Relaxed structures: I41/amd Sn(110) on Pm-3m ScPt(111)

6 cells of Sn(110) on 4 of ScPt(111), with [1-10] along [1-21]; the film is strained by −2.6% and −2.9% in the plane and +2.3% along its normal. The learned potential PET-MAD placed the film on the substrate, for up to three pairs of terminations. DFT then relaxed up to 6 Å on each side of the interface, with the rest of the substrate held and the rest of the film rigid, and the same atoms of each slab alone.

The interface (Pt28Sc28Sn36), relaxed in r2SCAN+rVV10:
92
Lattice="0 8.0394 0 -9.2831 0 0 0 0 38.4" pbc="T T F"
Sc -9.282 2.678 6.992
Sc -4.64 2.678 6.992
Sc -6.961 6.698 6.992
Sc -2.319 6.698 6.992
Pt -6.963 1.336 7.906
Pt -2.322 1.336 7.906
Pt -4.642 5.356 7.906
Pt -0.001 5.356 7.906
Sc -6.96 4.017 8.742
Sc -2.318 4.017 8.742
Sc -9.281 8.037 8.742
Sc -4.639 8.037 8.742
Pt -9.281 2.677 9.681
Pt -4.64 2.677 9.681
Pt -6.96 6.697 9.681
Pt -2.319 6.697 9.681
Sc -6.96 1.338 10.664
Sc -2.318 1.338 10.664
Sc -9.281 5.357 10.664
Sc -4.639 5.357 10.664
Pt -4.641 0 11.546
Pt 0 0 11.546
Pt -6.962 4.019 11.546
Pt -2.321 4.019 11.546
Sc -4.641 2.68 12.511
Sc 0 2.68 12.511
Sc -6.962 6.699 12.511
Sc -2.321 6.699 12.511
Pt -6.962 1.34 13.459
Pt -2.321 1.34 13.459
Pt -4.641 5.36 13.459
Pt 0 5.36 13.459
Sc -0.002 0.005 14.405
Sc -6.975 4.029 14.412
Sc -2.326 4.019 14.389
Sc -4.657 8.034 14.398
Pt -4.677 2.648 15.415
Pt -0.005 2.724 15.444
Pt -2.324 6.683 15.428
Pt -6.993 6.727 15.455
Sc -2.339 1.337 16.244
Sc -4.667 5.36 16.247
Sc -6.985 1.359 16.292
Sc -0.019 5.377 16.301
Pt -2.374 4.002 17.127
Pt -0.014 0.035 17.164
Pt -6.975 4.049 17.193
Pt -4.653 8.02 17.162
Sc -4.69 2.689 18.228
Sc -0.027 2.719 18.237
Sc -2.345 6.702 18.223
Sc -7.003 6.73 18.255
Pt -2.366 1.364 19
Pt -4.696 5.387 19.023
Pt -7.014 1.385 19.123
Pt -0.017 5.4 19.16
Sn -2.331 4.055 19.938
Sn -4.735 0.03 19.986
Sn -0.076 0.057 19.984
Sn -6.986 4.054 20.044
Sn -2.611 1.401 21.761
Sn -4.485 5.302 21.802
Sn 0 5.556 21.94
Sn -7.375 1.443 21.965
Sn -4.918 2.577 23.21
Sn -0.461 2.903 23.299
Sn -6.799 6.556 23.254
Sn -2.359 6.875 23.319
Sn -3.869 0.611 25.291
Sn -0.675 0.606 25.306
Sn -5.313 4.607 25.302
Sn -2.245 4.591 25.281
Sn -6.962 0.543 25.359
Sn -8.33 4.571 25.391
Sn -6.319 2.627 27.411
Sn -3.225 2.627 27.411
Sn -0.131 2.627 27.411
Sn -7.866 6.646 27.411
Sn -4.772 6.646 27.411
Sn -1.678 6.646 27.411
Sn -8.643 0.617 29.582
Sn -5.548 0.617 29.582
Sn -2.454 0.617 29.582
Sn -7.095 4.637 29.582
Sn -4.001 4.637 29.582
Sn -0.907 4.637 29.582
Sn -7.86 2.624 31.635
Sn -4.766 2.624 31.635
Sn -1.672 2.624 31.635
Sn -6.313 6.644 31.635
Sn -3.219 6.644 31.635
Sn -0.124 6.644 31.635

The strained slab of I41/amd Sn(110) alone (Sn36), relaxed in r2SCAN+rVV10:
36
Lattice="0 8.0394 0 -9.2831 0 0 0 0 24" pbc="T T F"
Sn -7.945 0.147 6.751
Sn -4.851 0.149 6.753
Sn -1.757 0.149 6.753
Sn -6.398 4.167 6.751
Sn -3.304 4.17 6.753
Sn -0.21 4.169 6.752
Sn -7.919 2.303 8.771
Sn -4.824 2.305 8.773
Sn -1.73 2.305 8.773
Sn -6.372 6.323 8.772
Sn -3.278 6.325 8.774
Sn -0.183 6.324 8.773
Sn -6.491 0.408 10.969
Sn -3.397 0.408 10.969
Sn -0.302 0.408 10.969
Sn -8.037 4.428 10.969
Sn -4.943 4.428 10.969
Sn -1.848 4.428 10.969
Sn -6.266 2.533 13.03
Sn -3.172 2.533 13.03
Sn -0.077 2.533 13.03
Sn -7.813 6.552 13.03
Sn -4.719 6.552 13.03
Sn -1.624 6.552 13.03
Sn -8.589 0.523 15.201
Sn -5.495 0.523 15.201
Sn -2.4 0.523 15.201
Sn -7.042 4.543 15.201
Sn -3.947 4.543 15.201
Sn -0.853 4.543 15.201
Sn -7.807 2.53 17.254
Sn -4.713 2.53 17.254
Sn -1.618 2.53 17.254
Sn -6.26 6.55 17.254
Sn -3.165 6.55 17.254
Sn -0.071 6.55 17.254

The interface (Pt28Sc28Sn36), relaxed in r2SCAN+rVV10:
92
Lattice="0 8.0394 0 -9.2831 0 0 0 0 38.4" pbc="T T F"
Pt -6.965 1.334 7.169
Pt -2.324 1.334 7.169
Pt -4.644 5.353 7.169
Pt -0.003 5.353 7.169
Sc -6.967 4.014 7.625
Sc -2.325 4.014 7.625
Sc -4.646 8.034 7.625
Sc -0.004 8.034 7.625
Pt -4.647 2.675 8.821
Pt -0.006 2.675 8.821
Pt -6.968 6.695 8.821
Pt -2.327 6.695 8.821
Sc -6.967 1.336 9.658
Sc -2.326 1.336 9.658
Sc -4.646 5.356 9.658
Sc -0.005 5.356 9.658
Pt -6.968 4.019 10.524
Pt -2.326 4.019 10.524
Pt -4.647 8.038 10.524
Pt -0.005 8.038 10.524
Sc -4.644 2.678 11.538
Sc -0.002 2.678 11.538
Sc -6.965 6.697 11.538
Sc -2.323 6.697 11.538
Pt -6.962 1.34 12.463
Pt -2.321 1.34 12.463
Pt -4.641 5.36 12.463
Pt 0 5.36 12.463
Sc -4.641 0 13.411
Sc 0 0 13.411
Sc -6.962 4.02 13.411
Sc -2.321 4.02 13.411
Pt -2.313 6.653 14.257
Pt -9.275 2.721 14.415
Pt -4.648 2.717 14.407
Pt -6.962 6.815 14.36
Sc -2.321 1.352 15.237
Sc -6.965 1.413 15.329
Sc -9.234 5.368 15.262
Sc -4.692 5.366 15.258
Pt -9.266 0.066 16.289
Pt -4.663 0.058 16.279
Pt -2.327 3.967 16.281
Pt -6.971 4.105 16.458
Sc -2.322 6.681 16.956
Sc -6.967 6.804 17.169
Sc -9.252 2.719 17.256
Sc -4.686 2.715 17.251
Pt -2.328 1.364 17.917
Pt -4.539 5.379 17.945
Pt -0.113 5.389 17.957
Pt -6.978 1.369 18.051
Sc -2.319 4.109 19.109
Sc -4.31 7.913 19.067
Sc -0.342 7.924 19.083
Sc -6.968 4.523 19.279
Sn -6.96 7.5 20.331
Sn -5.47 2.191 20.415
Sn -8.517 2.193 20.464
Sn -2.376 1.497 20.783
Sn -4.432 5.504 20.84
Sn -0.192 5.476 20.846
Sn -2.288 3.987 22.396
Sn -3.845 7.771 22.744
Sn -0.638 7.839 22.68
Sn -8.399 3.711 23.026
Sn -5.431 3.71 23.002
Sn -6.885 7.66 23.273
Sn -2.435 5.963 24.884
Sn -4.003 1.811 25.013
Sn -0.969 1.877 24.958
Sn -7.136 1.767 25.143
Sn -8.697 5.84 25.072
Sn -5.472 5.78 25.128
Sn -6.731 3.921 27.111
Sn -3.636 3.921 27.111
Sn -0.542 3.921 27.111
Sn -8.278 7.94 27.111
Sn -5.184 7.94 27.111
Sn -2.089 7.94 27.111
Sn -9.054 1.911 29.281
Sn -5.959 1.911 29.281
Sn -2.865 1.911 29.281
Sn -7.507 5.931 29.281
Sn -4.412 5.931 29.281
Sn -1.318 5.931 29.281
Sn -8.272 3.918 31.335
Sn -5.177 3.918 31.335
Sn -2.083 3.918 31.335
Sn -6.724 7.938 31.335
Sn -3.63 7.938 31.335
Sn -0.536 7.938 31.335
